Relaxed structures from a DFT study of an adlayer of SiH3 on Mo/Si-terminated tetragonal MoSi2(110)

They can include metastable forms and reference structures, such as a clean host or a free molecule. Learned potentials proposed many of the starting structures, and made any amorphous part.

A slab (H3Mo28Si57), relaxed in rev-vdW-DF2 with the first 42 atoms held:
88
Lattice="12.0174 0 0 -6.0044 10.4182 0 0 0 25" pbc="T T F"
Si 10.746 0.245 6
Mo 8.155 0.744 6
Si 5.564 1.243 6
Si 3.021 1.733 6
Mo 0.43 2.232 6
Si 9.857 2.732 6
Si 7.314 3.222 6
Mo 4.723 3.721 6
Si 2.132 4.22 6
Si -0.411 4.71 6
Mo -3.002 5.209 6
Si 6.424 5.708 6
Si 3.881 6.198 6
Mo 1.29 6.697 6
Si -1.301 7.197 6
Si -3.844 7.686 6
Mo 5.583 8.186 6
Si 2.992 8.685 6
Si 0.449 9.175 6
Mo -2.142 9.674 6
Si -4.733 10.173 6
Mo 0 0 8.274
Si 9.426 0.499 8.274
Si 6.884 0.989 8.274
Mo 4.293 1.488 8.274
Si 1.702 1.988 8.274
Si -0.841 2.477 8.274
Mo 8.585 2.977 8.274
Si 5.994 3.476 8.274
Si 3.451 3.966 8.274
Mo 0.86 4.465 8.274
Si -1.731 4.964 8.274
Si 7.744 5.454 8.274
Mo 5.153 5.953 8.274
Si 2.562 6.452 8.274
Si 0.019 6.942 8.274
Mo -2.572 7.441 8.274
Si 6.854 7.941 8.274
Si 4.312 8.431 8.274
Mo 1.721 8.93 8.274
Si -0.871 9.429 8.274
Si -3.413 9.919 8.274
Mo 8.15 0.75 10.512
Mo 0.426 2.216 10.538
Mo 4.722 3.725 10.514
Mo -3.001 5.207 10.509
Mo 1.292 6.695 10.514
Si -3.823 7.687 10.541
Si 2.972 8.693 10.539
Mo -2.137 9.679 10.515
Si 10.728 0.252 10.57
Si 5.563 1.252 10.569
Si 3.021 1.738 10.58
Si 9.856 2.733 10.576
Si 7.312 3.227 10.566
Si 2.131 4.218 10.57
Si -0.409 4.705 10.567
Si 6.426 5.706 10.58
Si 3.878 6.195 10.582
Si -1.291 7.192 10.563
Mo 5.588 8.199 10.55
Si 0.44 9.179 10.563
Si -4.713 10.174 10.574
Mo 4.301 1.508 12.726
Mo 8.58 2.985 12.724
Mo 0.857 4.455 12.722
Mo 5.159 5.978 12.742
Mo -2.551 7.435 12.705
Si 4.228 8.413 12.737
Mo 1.7 8.935 12.705
Si 9.367 0.517 12.844
Si 6.898 0.993 12.818
Si 5.974 3.508 12.821
Si 3.486 3.977 12.825
Si -1.744 4.965 12.81
Si 7.794 5.444 12.839
Si 0.047 6.939 12.823
Si 6.919 7.886 12.758
Si -0.894 9.437 12.828
Mo 6.002 10.39 12.768
Si 1.667 1.994 12.863
Si -0.816 2.469 12.86
Si 2.51 6.449 12.857
Si -3.35 9.917 12.851
H 11.996 0.026 14.626
Si 5.745 8.762 14.754
H 4.51 8.693 15.609
H 6.886 8.381 15.658

A slab (H3Mo28Si57), relaxed in rev-vdW-DF2 with the first 42 atoms held:
88
Lattice="12.0174 0 0 -6.0044 10.4182 0 0 0 25" pbc="T T F"
Si 10.746 0.245 6
Mo 8.155 0.744 6
Si 5.564 1.243 6
Si 3.021 1.733 6
Mo 0.43 2.232 6
Si 9.857 2.732 6
Si 7.314 3.222 6
Mo 4.723 3.721 6
Si 2.132 4.22 6
Si -0.411 4.71 6
Mo -3.002 5.209 6
Si 6.424 5.708 6
Si 3.881 6.198 6
Mo 1.29 6.697 6
Si -1.301 7.197 6
Si -3.844 7.686 6
Mo 5.583 8.186 6
Si 2.992 8.685 6
Si 0.449 9.175 6
Mo -2.142 9.674 6
Si -4.733 10.173 6
Mo 0 0 8.274
Si 9.426 0.499 8.274
Si 6.884 0.989 8.274
Mo 4.293 1.488 8.274
Si 1.702 1.988 8.274
Si -0.841 2.477 8.274
Mo 8.585 2.977 8.274
Si 5.994 3.476 8.274
Si 3.451 3.966 8.274
Mo 0.86 4.465 8.274
Si -1.731 4.964 8.274
Si 7.744 5.454 8.274
Mo 5.153 5.953 8.274
Si 2.562 6.452 8.274
Si 0.019 6.942 8.274
Mo -2.572 7.441 8.274
Si 6.854 7.941 8.274
Si 4.312 8.431 8.274
Mo 1.721 8.93 8.274
Si -0.871 9.429 8.274
Si -3.413 9.919 8.274
Mo 8.148 0.744 10.512
Mo 0.425 2.234 10.52
Mo 4.717 3.716 10.504
Mo 9.015 5.207 10.51
Mo 1.291 6.698 10.502
Mo -2.136 9.675 10.511
Si 10.736 0.253 10.568
Si 5.564 1.244 10.563
Si 3.014 1.733 10.57
Si 9.855 2.732 10.572
Si 7.309 3.222 10.564
Si 2.135 4.222 10.563
Si -0.414 4.712 10.56
Si 6.422 5.707 10.576
Si 3.879 6.196 10.567
Si -1.294 7.193 10.558
Si -3.841 7.693 10.584
Mo 5.593 8.199 10.576
Si 2.992 8.687 10.569
Si 0.445 9.173 10.565
Si -4.72 10.174 10.581
Mo 4.296 1.49 12.716
Mo 8.58 2.978 12.724
Mo 0.856 4.474 12.709
Mo 5.134 5.917 12.723
Mo -2.553 7.433 12.711
Mo 1.713 8.925 12.717
Mo -0.006 0.059 12.776
Si 9.389 0.514 12.832
Si 6.908 0.982 12.813
Si 1.681 2.016 12.831
Si -0.821 2.49 12.826
Si 5.961 3.474 12.804
Si 3.468 3.943 12.811
Si -1.744 4.963 12.803
Si 7.777 5.43 12.816
Si 2.53 6.447 12.809
Si 0.041 6.947 12.804
Si 4.282 8.414 12.826
Si -0.889 9.432 12.822
Si -3.372 9.909 12.824
Si 6.883 7.808 13.014
H 11.883 0.204 14.616
Si 6.387 9.043 14.93
H -4.399 9.314 15.745
H 5.285 8.595 15.838

A slab (H3Mo28Si57), relaxed in rev-vdW-DF2 with the first 42 atoms held:
88
Lattice="12.0174 0 0 -6.0044 10.4182 0 0 0 25" pbc="T T F"
Si 10.746 0.245 6
Mo 8.155 0.744 6
Si 5.564 1.243 6
Si 3.021 1.733 6
Mo 0.43 2.232 6
Si 9.857 2.732 6
Si 7.314 3.222 6
Mo 4.723 3.721 6
Si 2.132 4.22 6
Si -0.411 4.71 6
Mo -3.002 5.209 6
Si 6.424 5.708 6
Si 3.881 6.198 6
Mo 1.29 6.697 6
Si -1.301 7.197 6
Si -3.844 7.686 6
Mo 5.583 8.186 6
Si 2.992 8.685 6
Si 0.449 9.175 6
Mo -2.142 9.674 6
Si -4.733 10.173 6
Mo 0 0 8.274
Si 9.426 0.499 8.274
Si 6.884 0.989 8.274
Mo 4.293 1.488 8.274
Si 1.702 1.988 8.274
Si -0.841 2.477 8.274
Mo 8.585 2.977 8.274
Si 5.994 3.476 8.274
Si 3.451 3.966 8.274
Mo 0.86 4.465 8.274
Si -1.731 4.964 8.274
Si 7.744 5.454 8.274
Mo 5.153 5.953 8.274
Si 2.562 6.452 8.274
Si 0.019 6.942 8.274
Mo -2.572 7.441 8.274
Si 6.854 7.941 8.274
Si 4.312 8.431 8.274
Mo 1.721 8.93 8.274
Si -0.871 9.429 8.274
Si -3.413 9.919 8.274
Mo 8.161 0.746 10.511
Mo 0.431 2.248 10.534
Mo 4.733 3.718 10.528
Si -0.423 4.712 10.543
Mo 9.011 5.21 10.506
Mo 1.285 6.683 10.535
Mo 5.588 8.19 10.506
Mo -2.137 9.665 10.507
Si 10.748 0.246 10.563
Si 5.566 1.239 10.565
Si 3.028 1.737 10.576
Si 9.858 2.732 10.573
Si 7.312 3.222 10.564
Si 2.155 4.215 10.617
Si 6.424 5.712 10.566
Si 3.886 6.192 10.574
Si -1.299 7.194 10.572
Si -3.846 7.686 10.564
Si 2.996 8.683 10.564
Si 0.45 9.175 10.567
Si -4.727 10.176 10.56
Mo 4.295 1.463 12.719
Mo 8.585 2.98 12.723
Mo 5.155 5.977 12.718
Mo -2.574 7.435 12.719
Mo 1.726 8.938 12.718
Mo -5.999 10.412 12.711
Si 9.407 0.505 12.812
Si 6.901 0.983 12.8
Si 1.691 1.975 12.821
Si -0.83 2.451 12.84
Si 5.995 3.481 12.826
Mo 0.823 4.47 12.795
Si -1.753 4.96 12.799
Si 7.764 5.458 12.806
Si 2.552 6.465 12.816
Si 0.038 6.966 12.837
Si 6.83 7.943 12.809
Si 4.335 8.442 12.808
Si -0.891 9.425 12.814
Si -3.393 9.908 12.802
Si 3.564 3.938 13.166
H 0.565 4.525 14.639
Si 2.165 4.216 15.027
H 2.001 3.001 15.89
H 2.474 5.41 15.878

A slab (H9Mo28Si59), relaxed in rev-vdW-DF2 with the first 42 atoms held:
96
Lattice="12.0174 0 0 -6.0044 10.4182 0 0 0 25" pbc="T T F"
Si 10.746 0.245 6
Mo 8.155 0.744 6
Si 5.564 1.243 6
Si 3.021 1.733 6
Mo 0.43 2.232 6
Si 9.857 2.732 6
Si 7.314 3.222 6
Mo 4.723 3.721 6
Si 2.132 4.22 6
Si -0.411 4.71 6
Mo -3.002 5.209 6
Si 6.424 5.708 6
Si 3.881 6.198 6
Mo 1.29 6.697 6
Si -1.301 7.197 6
Si -3.844 7.686 6
Mo 5.583 8.186 6
Si 2.992 8.685 6
Si 0.449 9.175 6
Mo -2.142 9.674 6
Si -4.733 10.173 6
Mo 0 0 8.274
Si 9.426 0.499 8.274
Si 6.884 0.989 8.274
Mo 4.293 1.488 8.274
Si 1.702 1.988 8.274
Si -0.841 2.477 8.274
Mo 8.585 2.977 8.274
Si 5.994 3.476 8.274
Si 3.451 3.966 8.274
Mo 0.86 4.465 8.274
Si -1.731 4.964 8.274
Si 7.744 5.454 8.274
Mo 5.153 5.953 8.274
Si 2.562 6.452 8.274
Si 0.019 6.942 8.274
Mo -2.572 7.441 8.274
Si 6.854 7.941 8.274
Si 4.312 8.431 8.274
Mo 1.721 8.93 8.274
Si -0.871 9.429 8.274
Si -3.413 9.919 8.274
Si 10.749 0.254 10.535
Mo 8.158 0.761 10.539
Si 5.556 1.259 10.534
Mo 0.426 2.232 10.519
Mo 4.715 3.721 10.513
Mo 9.014 5.185 10.519
Mo 1.295 6.703 10.501
Mo 5.595 8.201 10.546
Si 2.984 8.687 10.548
Si 2.998 1.744 10.574
Si 9.875 2.733 10.568
Si 7.294 3.232 10.565
Si 2.134 4.227 10.569
Si -0.412 4.717 10.566
Si 6.426 5.706 10.574
Si 3.879 6.201 10.567
Si -1.292 7.19 10.565
Si -3.826 7.682 10.561
Si 0.443 9.175 10.572
Mo -2.139 9.692 10.56
Si -4.71 10.18 10.577
Mo 12.011 0.003 12.749
Si 6.813 0.977 12.739
Mo 0.858 4.483 12.713
Mo 5.149 5.955 12.722
Mo -2.559 7.395 12.712
Mo 1.722 8.953 12.722
Si 9.463 0.461 12.762
Mo 4.298 1.536 12.75
Si 1.662 2.031 12.846
Si -0.785 2.499 12.842
Mo 8.577 2.957 12.759
Si 5.939 3.525 12.834
Si 3.47 3.987 12.838
Si -1.748 4.96 12.827
Si 7.796 5.42 12.836
Si 2.518 6.47 12.827
Si 0.063 6.948 12.82
Si 6.89 7.83 12.829
Si 4.268 8.403 12.751
Si -0.86 9.394 12.837
Si -3.443 9.827 12.947
H -0.071 0.152 14.597
H 4.444 1.693 14.588
H 8.58 3.059 14.617
Si 8.322 1.376 14.758
Si 5.939 8.891 14.793
Si 3.503 0.326 14.9
H 7.08 1.284 15.6
H 4.712 8.613 15.61
H 2.414 0.957 15.72
H 9.457 0.988 15.666
H -4.897 8.72 15.711
H -1.601 9.955 15.798

A slab (H9Mo28Si59), relaxed in rev-vdW-DF2 with the first 42 atoms held:
96
Lattice="12.0174 0 0 -6.0044 10.4182 0 0 0 25" pbc="T T F"
Si 10.746 0.245 6
Mo 8.155 0.744 6
Si 5.564 1.243 6
Si 3.021 1.733 6
Mo 0.43 2.232 6
Si 9.857 2.732 6
Si 7.314 3.222 6
Mo 4.723 3.721 6
Si 2.132 4.22 6
Si -0.411 4.71 6
Mo -3.002 5.209 6
Si 6.424 5.708 6
Si 3.881 6.198 6
Mo 1.29 6.697 6
Si -1.301 7.197 6
Si -3.844 7.686 6
Mo 5.583 8.186 6
Si 2.992 8.685 6
Si 0.449 9.175 6
Mo -2.142 9.674 6
Si -4.733 10.173 6
Mo 0 0 8.274
Si 9.426 0.499 8.274
Si 6.884 0.989 8.274
Mo 4.293 1.488 8.274
Si 1.702 1.988 8.274
Si -0.841 2.477 8.274
Mo 8.585 2.977 8.274
Si 5.994 3.476 8.274
Si 3.451 3.966 8.274
Mo 0.86 4.465 8.274
Si -1.731 4.964 8.274
Si 7.744 5.454 8.274
Mo 5.153 5.953 8.274
Si 2.562 6.452 8.274
Si 0.019 6.942 8.274
Mo -2.572 7.441 8.274
Si 6.854 7.941 8.274
Si 4.312 8.431 8.274
Mo 1.721 8.93 8.274
Si -0.871 9.429 8.274
Si -3.413 9.919 8.274
Mo 8.15 0.739 10.517
Mo 0.426 2.228 10.499
Si 7.333 3.226 10.534
Mo 4.725 3.732 10.539
Si 2.108 4.223 10.541
Mo -2.993 5.232 10.526
Mo 5.582 8.166 10.521
Si 0.458 9.178 10.535
Mo -2.149 9.667 10.539
Si -4.755 10.173 10.531
Si 10.731 0.245 10.562
Si 5.569 1.249 10.596
Si 3.013 1.734 10.589
Si 9.865 2.733 10.557
Si -0.424 4.71 10.574
Si 6.451 5.704 10.574
Si 3.873 6.204 10.576
Mo 1.302 6.711 10.554
Si -1.289 7.204 10.564
Si -3.865 7.691 10.58
Si 3.014 8.679 10.574
Mo 8.602 2.986 12.694
Si 6.055 3.424 12.733
Si 3.368 3.888 12.735
Mo 0.832 4.438 12.714
Si -0.797 9.499 12.745
Si -3.481 9.98 12.729
Mo 5.99 10.41 12.693
Si 9.409 0.521 12.831
Mo 4.291 1.49 12.762
Si -0.833 2.449 12.799
Mo 5.156 5.902 12.761
Si -0.007 6.916 12.797
Mo -2.563 7.508 12.77
Si 4.364 8.416 12.846
Mo 1.726 8.957 12.757
Si 6.966 1.007 12.884
Si 1.606 1.986 12.864
Si -1.775 4.983 12.871
Si 7.81 5.452 12.875
Si 2.568 6.357 12.928
Si 6.801 7.951 12.872
H 5.156 5.952 14.607
H -2.555 7.468 14.622
H 1.648 9.137 14.6
Si 4.793 4.28 14.736
Si -2.226 9.158 14.74
Si 1.957 7.499 14.892
H 5.895 3.787 15.631
H 3.561 4.354 15.6
H -1.021 9.137 15.639
H -3.363 9.623 15.606
H 0.803 7.074 15.743
H 3.175 7.634 15.762

A slab (H9Mo28Si59), relaxed in rev-vdW-DF2 with the first 42 atoms held:
96
Lattice="12.0174 0 0 -6.0044 10.4182 0 0 0 25" pbc="T T F"
Si 10.746 0.245 6
Mo 8.155 0.744 6
Si 5.564 1.243 6
Si 3.021 1.733 6
Mo 0.43 2.232 6
Si 9.857 2.732 6
Si 7.314 3.222 6
Mo 4.723 3.721 6
Si 2.132 4.22 6
Si -0.411 4.71 6
Mo -3.002 5.209 6
Si 6.424 5.708 6
Si 3.881 6.198 6
Mo 1.29 6.697 6
Si -1.301 7.197 6
Si -3.844 7.686 6
Mo 5.583 8.186 6
Si 2.992 8.685 6
Si 0.449 9.175 6
Mo -2.142 9.674 6
Si -4.733 10.173 6
Mo 0 0 8.274
Si 9.426 0.499 8.274
Si 6.884 0.989 8.274
Mo 4.293 1.488 8.274
Si 1.702 1.988 8.274
Si -0.841 2.477 8.274
Mo 8.585 2.977 8.274
Si 5.994 3.476 8.274
Si 3.451 3.966 8.274
Mo 0.86 4.465 8.274
Si -1.731 4.964 8.274
Si 7.744 5.454 8.274
Mo 5.153 5.953 8.274
Si 2.562 6.452 8.274
Si 0.019 6.942 8.274
Mo -2.572 7.441 8.274
Si 6.854 7.941 8.274
Si 4.312 8.431 8.274
Mo 1.721 8.93 8.274
Si -0.871 9.429 8.274
Si -3.413 9.919 8.274
Mo 8.144 0.737 10.521
Mo 0.427 2.229 10.515
Mo 4.727 3.711 10.495
Mo -2.994 5.228 10.527
Mo 1.306 6.708 10.543
Si -1.296 7.197 10.539
Si 0.45 9.175 10.531
Mo -2.15 9.663 10.537
Si -4.742 10.18 10.537
Si 10.722 0.254 10.575
Si 5.569 1.25 10.577
Si 3.017 1.742 10.577
Si 9.858 2.734 10.57
Si 7.316 3.225 10.558
Si 2.136 4.212 10.566
Si -0.413 4.707 10.576
Si 6.438 5.697 10.575
Si 3.901 6.191 10.553
Si -3.862 7.691 10.566
Mo 5.579 8.2 10.558
Si 3.014 8.691 10.579
Mo 4.294 1.475 12.73
Mo 8.579 2.986 12.711
Mo 0.864 4.459 12.724
Mo 5.166 5.903 12.71
Si -0.023 6.906 12.74
Mo 1.708 8.919 12.75
Si -0.809 9.476 12.737
Mo 0 0.046 12.753
Si 9.377 0.53 12.839
Si 1.654 2.031 12.847
Si -0.821 2.492 12.832
Si 5.975 3.46 12.791
Si 3.506 3.914 12.814
Si 2.604 6.336 12.802
Mo -2.558 7.475 12.758
Si 6.846 7.91 12.817
Si -3.462 9.996 12.761
Si 6.928 1.007 12.864
Si -1.775 4.957 12.864
Si 7.795 5.443 12.869
Si 4.28 8.328 12.959
H 0.129 0.212 14.593
H -2.553 7.392 14.619
H 1.638 9.045 14.605
Si -2.331 9.085 14.745
Si 1.633 7.362 14.776
Si 5.182 9.276 14.909
H 0.42 7.052 15.602
H -1.095 9.219 15.587
H 2.824 7.174 15.68
H -3.471 9.458 15.652
H 4.094 9.928 15.713
H 6.059 8.475 15.817

A slab (H12Mo28Si60), relaxed in rev-vdW-DF2 with the first 42 atoms held:
100
Lattice="12.0174 0 0 -6.0044 10.4182 0 0 0 25" pbc="T T F"
Si 10.746 0.245 6
Mo 8.155 0.744 6
Si 5.564 1.243 6
Si 3.021 1.733 6
Mo 0.43 2.232 6
Si 9.857 2.732 6
Si 7.314 3.222 6
Mo 4.723 3.721 6
Si 2.132 4.22 6
Si -0.411 4.71 6
Mo -3.002 5.209 6
Si 6.424 5.708 6
Si 3.881 6.198 6
Mo 1.29 6.697 6
Si -1.301 7.197 6
Si -3.844 7.686 6
Mo 5.583 8.186 6
Si 2.992 8.685 6
Si 0.449 9.175 6
Mo -2.142 9.674 6
Si -4.733 10.173 6
Mo 0 0 8.274
Si 9.426 0.499 8.274
Si 6.884 0.989 8.274
Mo 4.293 1.488 8.274
Si 1.702 1.988 8.274
Si -0.841 2.477 8.274
Mo 8.585 2.977 8.274
Si 5.994 3.476 8.274
Si 3.451 3.966 8.274
Mo 0.86 4.465 8.274
Si -1.731 4.964 8.274
Si 7.744 5.454 8.274
Mo 5.153 5.953 8.274
Si 2.562 6.452 8.274
Si 0.019 6.942 8.274
Mo -2.572 7.441 8.274
Si 6.854 7.941 8.274
Si 4.312 8.431 8.274
Mo 1.721 8.93 8.274
Si -0.871 9.429 8.274
Si -3.413 9.919 8.274
Mo 0.425 2.227 10.513
Mo 4.718 3.707 10.513
Mo -2.999 5.206 10.511
Si 3.901 6.197 10.545
Mo 1.302 6.708 10.529
Si -1.309 7.198 10.53
Si -3.842 7.688 10.549
Mo 5.588 8.21 10.545
Si 0.449 9.187 10.546
Mo -2.132 9.695 10.539
Si -4.73 10.187 10.538
Si 10.73 0.256 10.567
Mo 8.146 0.755 10.573
Si 5.579 1.258 10.577
Si 2.999 1.747 10.562
Si 9.87 2.74 10.567
Si 7.305 3.23 10.574
Si 2.135 4.219 10.574
Si -0.414 4.709 10.571
Si 6.439 5.704 10.57
Si 3.012 8.688 10.568
Mo 0.014 0.022 12.75
Mo 0.864 4.477 12.718
Mo 5.159 5.928 12.704
Si -0.037 6.9 12.717
Mo -2.569 7.451 12.693
Mo 1.719 8.888 12.747
Si -3.461 9.909 12.748
Si 9.442 0.503 12.809
Mo 4.275 1.488 12.751
Si 1.652 2.039 12.841
Mo 8.601 3.023 12.766
Si 5.971 3.503 12.814
Si 3.499 3.949 12.846
Si -1.771 4.987 12.842
Si 2.599 6.349 12.772
Si 6.891 7.902 12.778
Si -0.852 9.347 12.796
Si -0.799 2.503 12.856
Si 7.784 5.477 12.857
Si 4.287 8.349 12.899
Si 6.834 0.92 12.972
H 0.153 0.176 14.593
H 4.241 1.639 14.605
H 8.72 3.153 14.62
H 1.693 8.988 14.596
Si 1.579 7.308 14.763
Si -1.887 10.38 14.777
Si 7.667 1.888 14.931
Si 5.374 9.124 14.866
H 0.329 7.096 15.566
H -3.108 10.189 15.63
H 6.593 2.623 15.679
H 2.736 7.044 15.688
H 6.348 8.33 15.68
H -0.7 10.092 15.66
H 4.278 9.598 15.775
H 8.495 1.079 15.878

A slab (H12Mo28Si60), relaxed in rev-vdW-DF2 with the first 42 atoms held:
100
Lattice="12.0174 0 0 -6.0044 10.4182 0 0 0 25" pbc="T T F"
Si 10.746 0.245 6
Mo 8.155 0.744 6
Si 5.564 1.243 6
Si 3.021 1.733 6
Mo 0.43 2.232 6
Si 9.857 2.732 6
Si 7.314 3.222 6
Mo 4.723 3.721 6
Si 2.132 4.22 6
Si -0.411 4.71 6
Mo -3.002 5.209 6
Si 6.424 5.708 6
Si 3.881 6.198 6
Mo 1.29 6.697 6
Si -1.301 7.197 6
Si -3.844 7.686 6
Mo 5.583 8.186 6
Si 2.992 8.685 6
Si 0.449 9.175 6
Mo -2.142 9.674 6
Si -4.733 10.173 6
Mo 0 0 8.274
Si 9.426 0.499 8.274
Si 6.884 0.989 8.274
Mo 4.293 1.488 8.274
Si 1.702 1.988 8.274
Si -0.841 2.477 8.274
Mo 8.585 2.977 8.274
Si 5.994 3.476 8.274
Si 3.451 3.966 8.274
Mo 0.86 4.465 8.274
Si -1.731 4.964 8.274
Si 7.744 5.454 8.274
Mo 5.153 5.953 8.274
Si 2.562 6.452 8.274
Si 0.019 6.942 8.274
Mo -2.572 7.441 8.274
Si 6.854 7.941 8.274
Si 4.312 8.431 8.274
Mo 1.721 8.93 8.274
Si -0.871 9.429 8.274
Si -3.413 9.919 8.274
Mo 8.143 0.718 10.544
Si 3.013 1.734 10.535
Mo 0.42 2.251 10.536
Mo 4.733 3.702 10.536
Si 2.139 4.219 10.535
Mo -2.99 5.236 10.544
Mo 1.299 6.692 10.523
Mo 5.583 8.186 10.5
Mo -2.151 9.68 10.523
Si 10.742 0.239 10.559
Si 5.579 1.227 10.575
Si 9.851 2.741 10.56
Si 7.319 3.213 10.56
Si -0.426 4.726 10.575
Si 6.428 5.715 10.559
Si 3.882 6.198 10.566
Si -1.285 7.199 10.572
Si -3.861 7.697 10.559
Si 3.009 8.675 10.56
Si 0.433 9.173 10.572
Si -4.734 10.174 10.567
Mo 4.272 1.476 12.748
Si 1.726 1.952 12.739
Mo 8.585 2.977 12.701
Si 3.427 4.002 12.739
Mo 0.881 4.477 12.748
Mo 5.154 5.959 12.707
Mo 6.011 10.414 12.707
Si 9.435 0.474 12.777
Si 7.735 5.48 12.776
Si 2.554 6.465 12.833
Si 0.04 6.939 12.822
Mo -2.577 7.49 12.756
Si 6.797 7.962 12.838
Si 4.368 8.411 12.838
Mo 1.725 8.881 12.756
Si -0.892 9.433 12.822
Si -3.406 9.907 12.833
Si 6.872 1.069 12.941
Si -0.905 2.385 12.856
Si 6.057 3.57 12.86
Si -1.72 4.885 12.941
H 4.157 1.36 14.597
H 0.993 4.593 14.597
H -2.649 7.675 14.594
H 1.797 8.697 14.593
Si 4.828 2.902 14.806
Si 0.326 3.049 14.804
Si -2.266 6.052 14.904
Si 1.415 10.32 14.904
H 1.341 2.271 15.588
H 3.814 3.683 15.589
H -1.043 6.266 15.747
H 0.192 10.106 15.747
H 8.56 0.32 15.778
H 5.946 2.558 15.753
H -0.794 3.389 15.751
H 8.611 5.634 15.778

A slab (H12Mo28Si60), relaxed in rev-vdW-DF2 with the first 42 atoms held:
100
Lattice="12.0174 0 0 -6.0044 10.4182 0 0 0 25" pbc="T T F"
Si 10.746 0.245 6
Mo 8.155 0.744 6
Si 5.564 1.243 6
Si 3.021 1.733 6
Mo 0.43 2.232 6
Si 9.857 2.732 6
Si 7.314 3.222 6
Mo 4.723 3.721 6
Si 2.132 4.22 6
Si -0.411 4.71 6
Mo -3.002 5.209 6
Si 6.424 5.708 6
Si 3.881 6.198 6
Mo 1.29 6.697 6
Si -1.301 7.197 6
Si -3.844 7.686 6
Mo 5.583 8.186 6
Si 2.992 8.685 6
Si 0.449 9.175 6
Mo -2.142 9.674 6
Si -4.733 10.173 6
Mo 0 0 8.274
Si 9.426 0.499 8.274
Si 6.884 0.989 8.274
Mo 4.293 1.488 8.274
Si 1.702 1.988 8.274
Si -0.841 2.477 8.274
Mo 8.585 2.977 8.274
Si 5.994 3.476 8.274
Si 3.451 3.966 8.274
Mo 0.86 4.465 8.274
Si -1.731 4.964 8.274
Si 7.744 5.454 8.274
Mo 5.153 5.953 8.274
Si 2.562 6.452 8.274
Si 0.019 6.942 8.274
Mo -2.572 7.441 8.274
Si 6.854 7.941 8.274
Si 4.312 8.431 8.274
Mo 1.721 8.93 8.274
Si -0.871 9.429 8.274
Si -3.413 9.919 8.274
Mo 8.148 0.741 10.509
Si 3.039 1.73 10.533
Mo 0.429 2.246 10.527
Si 9.843 2.734 10.537
Si 7.313 3.225 10.549
Mo 4.727 3.746 10.547
Mo -2.99 5.231 10.537
Si 6.431 5.721 10.539
Mo 5.582 8.183 10.515
Mo -2.15 9.659 10.517
Si 10.738 0.244 10.573
Si 5.572 1.239 10.564
Si 2.146 4.231 10.559
Si -0.419 4.718 10.556
Si 3.871 6.22 10.581
Mo 1.3 6.704 10.575
Si -1.287 7.201 10.565
Si -3.861 7.701 10.565
Si 3.005 8.691 10.577
Si 0.436 9.185 10.564
Si -4.729 10.176 10.572
Mo 0.003 0.02 12.717
Mo 4.299 1.468 12.697
Si 1.748 1.914 12.712
Mo 8.577 2.974 12.694
Mo 0.849 4.421 12.749
Si 7.697 5.456 12.74
Si 9.377 0.519 12.846
Si 6.911 0.993 12.832
Si -0.904 2.403 12.754
Si 6.029 3.435 12.784
Si -1.724 4.887 12.844
Mo 5.169 5.976 12.751
Si -0.002 6.939 12.81
Mo -2.586 7.449 12.754
Si 6.813 7.999 12.845
Si 4.357 8.47 12.838
Mo 1.709 8.974 12.762
Si 3.416 3.868 12.868
Si -0.903 9.46 12.852
Si -3.366 9.912 12.861
Si 2.58 6.381 12.964
H 0.879 4.494 14.598
H 5.303 6.117 14.601
H -2.639 7.621 14.602
H 1.613 9.149 14.613
Si 0.439 2.864 14.75
Si 4.596 4.608 14.83
Si -2.627 5.935 14.814
Si 2.146 7.592 14.931
H 1.553 2.261 15.56
H 8.145 5.636 15.595
H -0.741 2.983 15.674
H 5.578 3.868 15.684
H 3.418 4.977 15.699
H 3.401 7.892 15.697
H -1.471 5.809 15.766
H 1.074 7.128 15.866
